Relaxed structures: amorphous Si72Al28 oxynitride with 33% N

A learned potential made each cell by melting and quenching, and set its density. DFT then relaxed only the atoms.

A cell of the glass (Al9N17O34Si23), relaxed in r2SCAN:
83
Lattice="10.1025 0 0 0 10.1025 0 0 0 10.1025" pbc="T T T"
N 9.3 2.84 0.35
N 6.44 8.594 0.392
Al 7.928 9.754 0.413
O 4.286 0.398 0.47
Si 7.589 2.727 0.541
O 5.648 5.884 0.733
Si 5.656 4.278 0.845
N 7.135 1.196 1.093
O 1.558 4.067 1.291
O 8.9 6.69 1.346
Si 5.193 9.36 1.295
O 4.192 3.921 1.443
Si 0.148 3.33 1.686
O 6.977 3.792 1.684
O 1.504 8.078 1.72
O 4.103 8.207 1.654
O 9.192 9.642 1.756
Si 2.854 4.417 2.256
O 0.6 1.851 2.402
Al 10.048 8.158 2.412
Si 2.844 7.634 2.457
O 2.953 6.027 2.585
Si 6.75 1.283 2.787
N 5.934 9.825 2.808
Si 9.627 0.724 2.903
N 9.39 4.237 2.876
Si 8.821 5.861 2.93
O 7.275 5.801 3.419
N 8.343 1.609 3.54
O 2.656 3.648 3.627
O 5.714 2.167 3.653
N 9.592 7.08 3.797
N 0.309 9.67 3.937
N 2.87 8.516 4.08
Si 8.872 3.187 4.23
N 5.423 7.342 4.212
Si 6.195 8.886 4.166
Si 1.91 9.885 4.34
Si 6.304 5.949 4.677
O 7.659 9.006 4.715
O 2.355 1.151 4.956
Al 1.941 2.939 5.015
O 7.556 3.694 4.995
O 5.185 4.751 5.019
Al 9.258 8.419 5.012
Si 4.149 7.987 5.137
Al 5.981 2.972 5.154
N 0.091 3.257 5.333
O 5.103 9.401 5.456
O 7.023 6.208 6.157
O 3.009 3.722 6.33
Al 4.079 5.177 6.447
N 3.805 7.052 6.471
O 9.482 8.783 6.735
N 5.754 1.996 6.782
Si 9.981 3.981 6.892
O 0.637 5.501 6.928
Al 5.525 0.145 7.034
O 8.423 4.313 7.43
Si 7.185 5.347 7.54
O 5.538 4.595 7.562
O 7.021 9.496 7.625
N 0.72 2.961 7.949
Si 8.588 9.33 7.946
Al 2.442 3.398 8.029
Si 3.597 7.966 7.967
N 3.917 9.692 7.981
Si 5.459 2.932 8.141
Si 1.385 6.08 8.275
O 2.04 7.583 8.349
O 2.665 5.083 8.518
O 3.856 2.376 8.663
O 8.978 0.555 8.88
O 4.702 7.225 8.894
N 7.392 6.314 8.951
Si 3.387 0.695 9.23
Al 0.196 1.776 9.193
O 0.153 6.086 9.352
O 8.87 8.381 9.379
O 1.82 0.97 9.488
N 6.273 3.281 9.582
Si 8.863 6.755 9.764
Si 6.022 7.091 9.81

A cell of the glass (Al9N17O34Si23), relaxed in r2SCAN:
83
Lattice="10.1025 0 0 0 10.1025 0 0 0 10.1025" pbc="T T T"
Si 4.071 6.959 -0.001
O 7.827 7.242 0.073
O 1.992 9.937 0.102
Si 4.066 2.383 0.45
O 2.644 6.287 0.353
O 0.547 3.77 0.818
O 7.211 9.976 0.813
O 9.698 9.335 0.851
O 5.276 6.855 0.982
Al 6.7 5.838 1.12
Si 7.697 1.466 1.244
Al 8.216 8.495 1.214
N 9.276 1.777 1.941
N 4.115 2.725 2.145
Si 9.99 3.366 2.209
O 6.224 4.634 2.302
N 6.758 1.978 2.631
N 7.786 7.288 2.724
O 9.305 4.751 2.752
Si 5.644 3.256 2.853
O 7.368 9.734 3.341
Si 9.96 1.141 3.428
Al 2.974 2.198 3.444
N 0.921 2.594 3.514
Si 8.93 6.194 3.479
O 0.224 7.069 3.644
O 0.513 9.771 3.67
O 5.318 8.156 3.93
Si 7.241 1.106 4.039
Si 6.955 8.297 3.964
O 4.049 5.94 4.177
O 2.58 8.134 4.302
Si 0.961 8.335 4.348
O 3.083 0.894 4.515
O 8.79 1.414 4.506
N 5.394 3.395 4.605
O 2.774 3.749 4.64
Si 4.033 7.499 4.658
Si 4.201 4.538 4.943
O 8.231 5.813 4.88
Si 1.253 3.26 5.156
N 6.401 1.024 5.52
N 7.455 8.462 5.633
O 0.509 4.564 5.756
O 0.509 8.289 5.928
Si 5.592 2.421 6.144
Al 2.845 1.111 6.239
O 1.345 2.09 6.212
Al 7.942 6.82 6.218
N 4.258 7.506 6.399
O 4.455 4.875 6.496
Si 7.166 9.927 6.588
O 4.141 2.15 6.732
O 8.475 0.55 7.19
Si 5 6.19 7.23
Si 10.05 4.627 7.318
O 6.632 6.337 7.398
Si 0.405 7.74 7.448
O 6.378 3.08 7.472
N 9.353 6.366 7.523
N 2.854 9.904 7.548
O 8.936 3.523 7.561
Si 3.305 8.3 7.571
O 1.939 7.108 7.759
O 6.271 9.65 7.921
Al 8.787 1.888 8.221
N 1.186 4.33 8.45
O 0.131 8.883 8.515
O 4.234 5.923 8.668
Al 7.897 6.165 8.836
Al 2.34 5.63 8.883
Si 6.493 3.425 9.119
N 0.19 1.539 9.215
N 3.939 8.354 9.166
Si 3.331 9.97 9.283
Al 6.217 0.374 9.446
Si 1.075 2.967 9.573
N 7.341 1.976 9.673
N 7.228 4.802 9.712
Si 0.436 9.997 9.738
O 5.019 3.453 9.802
N 4.525 0.84 9.961
O 2.587 2.611 9.959

A cell of the glass (Al8N16O32Si22), relaxed in r2SCAN:
78
Lattice="9.9076 0 0 0 9.9076 0 0 0 9.9076" pbc="T T T"
O 0.995 8.197 0.001
O 7.052 2.971 0.106
N 5.322 5.056 0.191
Si 6.265 1.623 0.486
N 4.48 1.7 0.481
O 6.009 8.302 0.592
O 8.231 5.382 0.775
Si 1.887 7.03 0.809
O 9.423 1.452 0.978
O 3.244 7.724 1.3
O 0.377 4.016 1.614
Al 4.886 7.861 1.784
O 6.985 1.036 1.873
Si 5.111 4.807 1.948
Si 9.418 5.415 1.965
N 0.796 6.591 2.146
Al 3.701 2.171 2.219
Si 8.572 1.196 2.303
O 6.451 3.967 2.41
N 3.746 3.989 2.599
O 1.533 1.69 2.735
O 5.266 6.291 2.658
Si 0.542 3.073 2.935
O 9.418 0.077 3.192
N 8.815 2.587 3.271
O 5.004 8.622 3.354
O 4.09 1.249 3.547
Si 7.623 3.797 3.539
N 8.622 5.224 3.517
O 1.781 8.736 3.475
Si 1.081 0.278 3.654
Si 1.485 7.113 3.716
O 1.371 3.979 3.989
Si 2.929 4.52 4.059
N 2.954 6.256 4.161
Al 4.612 7.114 4.215
Al 4.873 0.082 4.499
O 6.817 3.479 4.894
N 0.387 6.928 5.049
Si 9.1 5.669 5.127
O 1.461 0.738 5.175
O 6.29 0.819 5.298
O 3.44 3.766 5.444
O 5.726 7.335 5.572
N 3.812 9.153 5.801
O 7.844 6.268 5.95
Si 6.625 2.253 5.965
O 9.337 4.33 6.046
Si 2.501 0.147 6.339
Si 7.223 7.665 6.435
Si 0.288 7.741 6.623
N 8.671 8.638 6.589
N 8.029 2.101 6.946
O 5.406 2.793 6.909
Si 3.812 3.06 6.862
Al 4.627 7.98 6.965
N 1.491 8.926 7.257
Al 8.328 0.357 7.401
N 3.103 1.534 7.374
Si 8.752 3.617 7.418
O 0.393 6.469 7.656
N 6.331 8.291 7.713
O 4.169 6.605 7.931
O 3.448 4.099 8.084
O 7.621 4.614 8.197
N 0.204 3.488 8.479
Al 1.082 5.104 8.502
O 9.641 0.436 8.612
Si 1.069 9.37 8.838
O 4.286 9.451 8.797
Si 3.575 1.018 9.025
Si 3.897 5.434 8.996
Si 5.892 9.032 9.104
O 6.707 0.564 9.181
O 1.96 0.755 9.541
Al 0.265 1.971 9.458
Si 7.065 4.586 9.737
N 2.326 5.71 9.713

A cell of the glass (Al9N17O34Si23), relaxed in r2SCAN:
83
Lattice="10.1025 0 0 0 10.1025 0 0 0 10.1025" pbc="T T T"
Si 0.494 9.531 0.236
N 5.989 4.92 0.338
O 8.714 5.003 0.322
O 2.55 2.926 0.411
Si 7.259 6.107 0.458
Al 6.459 0.379 0.575
N 4.68 0.223 0.846
N 2.104 9.694 0.809
Si 9.029 3.477 1.135
O 9.648 0.069 1.421
O 1.535 5.133 1.38
Si 2.49 6.399 1.368
N 6.804 7.019 1.737
Si 1.884 3.596 1.758
O 0.314 3.102 1.869
Al 5.522 5.693 1.958
O 7.823 3.381 2.195
O 1.706 7.532 2.214
O 3.821 6.045 2.287
Si 2.21 9.072 2.407
N 6.585 10.061 2.529
Si 4.807 0.132 2.553
Al 7.293 8.311 2.942
O 9.137 8.343 3.059
N 3.766 8.94 3.113
Si 9.674 9.91 3.058
N 2.85 3.573 3.158
N 5.77 4.757 3.458
N 1.214 9.942 3.541
Si 7.32 4.15 3.633
N 4.719 1.448 3.677
Al 3.985 4.939 3.826
O 8.887 0.862 4.024
Al 6.58 1.185 4.038
O 8.495 5.204 3.956
Si 3.544 2.506 4.317
Al 8.932 6.847 4.402
O 7.35 2.773 4.651
N 7.424 7.772 4.738
Si 3.631 8.295 4.717
O 3.01 6.696 4.865
Si 1.649 0.311 5.163
O 0.348 6.73 5.246
O 4.176 3.788 5.345
N 2.282 1.908 5.362
O 5.002 8.248 5.436
O 6.683 0.228 5.476
Al 8.73 1.921 5.536
O 2.673 9.25 5.6
Si 6.52 8.733 5.724
O 9.998 3.086 5.872
Si 1.715 6.395 5.97
O 0.38 0.206 6.209
O 2.052 4.735 6.221
Si 1.417 3.128 6.305
Al 3.923 4.532 6.991
O 6.545 8.526 7.336
N 8.482 1.359 7.406
N 1.837 7.213 7.463
Si 9.642 0.145 7.6
O 4.207 6.147 7.587
O 9.092 8.628 7.717
O 1.804 2.948 7.888
O 9.782 5.629 7.954
N 7.375 3.928 8.251
Al 0.243 7.284 8.329
Si 3.26 7.173 8.429
N 4.383 3.482 8.455
Si 7.575 8.346 8.509
Si 8.415 5.237 8.629
Si 7.957 2.34 8.67
O 3.214 1.015 8.82
O 3.811 8.656 8.846
O 0.385 0.302 8.958
Si 2.993 2.598 8.979
N 7.647 6.725 9.027
Si 5.876 3.726 9.255
O 6.532 2.03 9.597
O 7.407 9.434 9.67
O 8.997 2.51 9.924
O 2.947 6.604 9.947
O 0.208 7.991 9.921
Si 3.466 9.908 9.863

A cell of the glass (Al9N17O34Si23), relaxed in r2SCAN:
83
Lattice="10.1025 0 0 0 10.1025 0 0 0 10.1025" pbc="T T T"
Al 6.898 2.829 0.021
O 9.116 4.842 0.052
O 5.188 7.598 0.068
N 0.692 2.6 0.18
Al 0.715 4.43 0.164
Si 7.235 0.32 0.389
O 0.14 0.078 0.937
O 6.577 4.222 0.891
N 8.107 1.77 1.026
Si 3.668 4.826 0.995
Si 9.869 1.639 1.105
O 9.159 7.881 1.065
N 1.966 5.22 1.3
O 3.905 3.234 1.5
O 6.772 9.405 1.503
Al 5.803 7.954 1.62
O 4.838 5.592 1.993
Si 6.454 5.122 2.215
O 7.167 6.715 2.24
Si 8.799 7.349 2.537
O 9.91 2.578 2.63
Al 8.057 2.69 2.732
Si 1.327 5.797 2.801
O 9.813 6.086 2.773
Si 3.814 2.466 2.971
N 4.682 8.315 3.006
O 2.052 7.217 3.193
N 2.323 1.777 3.337
N 4.944 1.223 3.406
N 7.25 4.192 3.361
Si 1.098 2.85 3.744
O 8.859 8.452 3.729
O 7.708 1.494 3.892
N 1.595 4.533 4.013
Si 3.427 7.628 3.96
Si 4.847 9.657 4.022
O 4.099 3.695 4.068
Si 6.261 1.444 4.536
O 0.989 9.672 4.627
O 3.727 6.245 4.772
Al 2.34 0.615 4.882
Si 3.131 4.739 4.885
O 0.587 2.198 5.138
N 3.565 9.005 5.117
Si 9.731 9.003 5.127
O 6.07 9.984 5.083
Al 7.43 4.23 5.176
N 5.955 2.774 5.673
O 7.402 5.901 5.674
O 3.378 1.567 5.988
N 9.815 7.592 6.038
N 9.106 0.146 6.264
Si 9.625 1.832 6.328
N 8.386 2.991 6.264
Si 4.325 2.792 6.412
N 3.42 4.262 6.538
Si 8.325 6.903 6.56
Al 4.349 8.547 6.845
O 7.434 8.263 7.063
Si 6.966 2.528 7.157
O 7.009 0.955 7.548
O 4.746 7.01 7.54
Si 7.999 9.743 7.512
O 2.054 6.382 7.625
O 0.504 1.875 7.656
Al 0.471 7.099 7.677
N 9.058 5.999 7.816
O 5.119 2.568 7.875
Si 2.897 5.079 8.014
O 4.541 9.733 7.988
O 7.422 3.493 8.564
O 1.705 4.07 8.675
Al 4.52 1.118 8.759
Si 1.493 2.363 8.831
Si 8.14 5.155 8.894
O 2.887 1.64 8.982
O 6.712 5.905 8.979
Si 5.193 6.492 9.017
O 0.477 8.329 8.96
N 8.259 9.714 9.277
N 4 5.228 9.393
O 5.933 1.29 9.973
Si 9.63 8.972 10.06

A cell of the glass (Al9N15O33Si21), relaxed in r2SCAN:
78
Lattice="9.88 0 0 0 9.88 0 0 0 9.88" pbc="T T T"
Si 1.553 3.963 0.231
Al 6.664 5.147 0.22
N 6.993 6.964 0.3
Si 8.618 2.661 0.44
O 2.986 0.415 0.523
O 8.007 4.111 0.71
O 3.486 6.577 0.833
O 5.233 2.155 0.907
N 1.094 7.853 0.928
O 5.905 9.362 1.1
Si 1.959 9.266 1.501
Al 4.533 0.334 1.603
Si 6.829 8.138 1.556
O 5.642 4.897 1.66
O 8.599 1.816 1.87
O 1.631 4.3 1.854
N 8.4 8.856 1.975
O 0.854 0.393 2.124
Si 9.579 7.575 2.155
Al 5.302 3.264 2.315
Al 3.987 7.098 2.411
O 3.336 8.834 2.357
Si 9.124 0.449 2.566
O 5.803 7.3 2.652
N 8.534 6.337 2.809
Al 6.655 5.605 3.001
O 4.833 1.166 3.106
O 3.676 3.237 3.229
Si 2.478 4.446 3.224
O 0.636 8.008 3.479
O 6.351 3.815 3.64
N 3.266 5.911 3.693
Si 3.875 1.818 4.226
N 9.108 0.368 4.36
O 1.581 3.86 4.434
Si 8.513 6.457 4.526
O 2.532 1.112 4.643
O 6.897 6.169 4.737
Si 0.103 8.787 4.825
O 7.994 2.614 5.256
Al 5.996 3.472 5.326
N 9.321 5.21 5.292
Si 3.581 5.89 5.424
O 8.806 7.814 5.356
N 4.864 2.06 5.577
Si 8.31 1.078 5.728
Si 0.972 4.606 5.748
O 4.779 4.762 5.675
O 1.264 8.954 5.889
Si 8.555 3.945 6.114
Al 2.255 0.429 6.229
O 2.186 5.55 6.23
Al 6.044 6 6.329
N 4.437 7.078 6.267
O 7.029 4.312 6.566
N 6.844 0.559 6.68
Si 5.193 0.937 6.764
O 3.935 9.656 6.802
N 0.178 3.562 6.863
N 9.2 1.079 7.233
O 7.058 6.69 7.532
Si 4.052 8.068 7.545
N 1.997 1.493 7.659
Si 0.497 2.207 7.867
Si 7.84 0.577 8.126
O 4.874 1.59 8.339
O 2.743 7.716 8.475
O 5.336 8.398 8.466
Si 6.841 7.745 8.699
O 7.901 8.983 8.737
O 5.83 4.063 8.983
Al 3.072 1.663 9.063
N 7.482 1.834 9.24
Si 5.918 2.512 9.325
O 1.437 5.455 9.422
N 0.294 2.804 9.56
O 2.931 3.239 9.737
Si 2.182 6.863 9.815
